Relaxed surfaces of LaYO2 (R-3m)

Miller indices refer to the conventional cell with roughly a = 3.8 Å, c = 19.5 Å. A slab's termination, or an adsorbate's site, needn't be the most stable one. Unless it was free, the lattice is the bulk crystal's, which may come from another functional.

A (01-12) slab with C added as an adsorbate (CLa6O12Y6), relaxed in RPBE with the first 14 atoms held:
25
Lattice="-7.7926 0 0 -3.8963 -6.9428 0 0 0 23.4443" pbc="T T F"
O -7.793 -6.664 6.769
O -3.896 -6.664 6.769
Y -7.793 -4.599 7.378
Y -3.896 -4.599 7.378
La -5.844 -0.989 7.355
La -1.948 -0.989 7.355
O -7.793 -2.493 7.957
O -3.896 -2.493 7.957
O -5.844 -0.803 9.719
O -1.948 -0.803 9.719
Y -9.741 -5.658 10.472
Y -5.844 -5.658 10.472
La -7.793 -2.187 10.472
La -3.896 -2.187 10.472
O -5.843 -3.629 11.132
O -9.74 -3.576 11.187
O -7.524 -1.762 12.796
O -4.166 -1.758 12.798
La -5.845 -3.4 13.538
La -1.947 -3.094 13.707
Y -7.652 -6.788 13.847
Y -4.033 -6.788 13.84
O -7.848 -4.588 14.01
O -3.845 -4.587 14.016
C -1.944 -0.728 14.721

A (01-12) slab with C added as an adsorbate (CLa6O12Y6), relaxed in RPBE with the first 14 atoms held:
25
Lattice="-7.7926 0 0 -3.8963 -6.9428 0 0 0 23.4443" pbc="T T F"
O -7.793 -6.664 6.769
O -3.896 -6.664 6.769
Y -7.793 -4.599 7.378
Y -3.896 -4.599 7.378
La -5.844 -0.989 7.355
La -1.948 -0.989 7.355
O -7.793 -2.493 7.957
O -3.896 -2.493 7.957
O -5.844 -0.803 9.719
O -1.948 -0.803 9.719
Y -9.741 -5.658 10.472
Y -5.844 -5.658 10.472
La -7.793 -2.187 10.472
La -3.896 -2.187 10.472
O -5.844 -3.498 11.027
O -9.741 -3.601 11.199
C -5.846 -6.151 12.651
O -7.667 -1.984 13.034
O -4.024 -1.984 13.034
La -5.845 -3.699 13.508
Y -7.716 -6.788 13.637
Y -3.975 -6.788 13.636
La -1.949 -3.433 13.659
O -7.982 -4.74 14.352
O -3.708 -4.74 14.351
